Relaxed crystal structures

La2NiZnI (P-6m2), relaxed in r2SCAN+rVV10:
{"group": "P-6m2", "cell": {"a": 4.259, "c": 8.704}, "sites": [["La", "2g", 0, 0, 0.2083], ["Ni", "1c", "1/3", "2/3", 0], ["Zn", "1e", "2/3", "1/3", 0], ["I", "1f", "2/3", "1/3", 0.5]]}

LaNiC2 (Amm2), relaxed in r2SCAN+rVV10:
{"group": "Amm2", "cell": {"a": 3.992, "b": 4.526, "c": 6.099}, "sites": [["La", "2a", 0, 0, 0], ["Ni", "2b", 0.5, 0, 0.6108], ["C", "4e", 0.5, 0.1499, 0.3015]]}

LaNiSi (I41md), relaxed in r2SCAN+rVV10:
{"group": "I4_1md", "cell": {"a": 4.178, "c": 13.902}, "sites": [["La", "4a", 0, 0, 0], ["Ni", "4a", 0, 0, 0.5902], ["Si", "4a", 0, 0, 0.4207]]}

La2NiIrC4 (Pmm2), relaxed in r2SCAN+rVV10:
{"group": "Pmm2", "cell": {"a": 3.927, "b": 4.595, "c": 6.377}, "sites": [["La", "1a", 0, 0, 0], ["La", "1b", 0, 0.5, 0.4997], ["Ni", "1c", 0.5, 0, 0.6134], ["Ir", "1d", 0.5, 0.5, 0.1069], ["C", "2h", 0.5, 0.146, 0.3186], ["C", "2h", 0.5, 0.3485, 0.7937]]}

La2Ni3Bi4 (P4mm), relaxed in r2SCAN+rVV10:
{"group": "P4mm", "cell": {"a": 4.608, "c": 9.969}, "sites": [["La", "1b", 0.5, 0.5, 0.24], ["La", "1a", 0, 0, 0.7816], ["Ni", "2c", 0.5, 0, 0.0054], ["Ni", "1a", 0, 0, 0.3902], ["Bi", "1a", 0, 0, 0.1333], ["Bi", "1b", 0.5, 0.5, 0.8731], ["Bi", "2c", 0.5, 0, 0.517]]}

La2NiBi4 (Amm2), no spin, relaxed in r2SCAN+rVV10:
{"group": "Amm2", "cell": {"a": 4.78, "b": 4.605, "c": 18.28}, "sites": [["La", "2a", 0, 0, 0.101], ["La", "2b", 0.5, 0, 0.893], ["Ni", "2a", 0, 0, 0.3078], ["Bi", "2a", 0, 0, 0.448], ["Bi", "2b", 0.5, 0, 0.5795], ["Bi", "2a", 0, 0, 0.743], ["Bi", "2b", 0.5, 0, 0.2454]]}

La2Ni2CuBi4 (P4mm), no spin, relaxed in r2SCAN+rVV10:
{"group": "P4mm", "cell": {"a": 4.621, "c": 10.147}, "sites": [["La", "1b", 0.5, 0.5, 0.235], ["La", "1a", 0, 0, 0.7822], ["Ni", "2c", 0.5, 0, -0.0009], ["Cu", "1a", 0, 0, 0.3725], ["Bi", "1a", 0, 0, 0.1202], ["Bi", "1b", 0.5, 0.5, 0.8702], ["Bi", "2c", 0.5, 0, 0.515]]}

La2NiIrSi6 (P4mm), relaxed in r2SCAN+rVV10:
{"group": "P4mm", "cell": {"a": 4.246, "c": 9.664}, "sites": [["La", "1a", 0, 0, 0.007], ["La", "1b", 0.5, 0.5, 0.5011], ["Ir", "1a", 0, 0, 0.6574], ["Ni", "1b", 0.5, 0.5, 0.1599], ["Si", "1a", 0, 0, 0.4106], ["Si", "1b", 0.5, 0.5, 0.9192], ["Si", "2c", 0.5, 0, 0.2606], ["Si", "2c", 0.5, 0, 0.7681]]}

La2NiOsSi6 (P4mm), relaxed in r2SCAN+rVV10:
{"group": "P4mm", "cell": {"a": 4.229, "c": 9.792}, "sites": [["La", "1a", 0, 0, 0.007], ["La", "1b", 0.5, 0.5, 0.5034], ["Os", "1a", 0, 0, 0.6594], ["Ni", "1b", 0.5, 0.5, 0.163], ["Si", "1a", 0, 0, 0.417], ["Si", "1b", 0.5, 0.5, 0.9254], ["Si", "2c", 0.5, 0, 0.2623], ["Si", "2c", 0.5, 0, 0.7697]]}

La2NiOsSi6 (Amm2), relaxed in PBEsol:
{"group": "Amm2", "cell": {"a": 5.954, "b": 5.946, "c": 9.735}, "sites": [["La", "2a", 0, 0, 0], ["La", "2b", 0.5, 0, 0.5016], ["Os", "2a", 0, 0, 0.6535], ["Ni", "2b", 0.5, 0, 0.1587], ["Si", "2a", 0, 0, 0.4129], ["Si", "2b", 0.5, 0, 0.9211], ["Si", "8f", 0.2565, 0.2491, 0.2613]]}

La2NiIrSi2 (Imm2), relaxed in PBEsol:
{"group": "Imm2", "cell": {"a": 4.228, "b": 4.167, "c": 13.91}, "sites": [["La", "2a", 0, 0, 0], ["La", "2b", 0, 0.5, 0.2509], ["Ni", "2a", 0, 0, 0.5878], ["Ir", "2b", 0, 0.5, 0.839], ["Si", "2a", 0, 0, 0.4231], ["Si", "2b", 0, 0.5, 0.6652]]}

La2NiIrSi2 (Imm2), relaxed in r2SCAN+rVV10:
{"group": "Imm2", "cell": {"a": 4.259, "b": 4.209, "c": 13.975}, "sites": [["La", "2a", 0, 0, 0], ["La", "2b", 0, 0.5, 0.2504], ["Ni", "2a", 0, 0, 0.5876], ["Ir", "2b", 0, 0.5, 0.84], ["Si", "2a", 0, 0, 0.4227], ["Si", "2b", 0, 0.5, 0.6662]]}
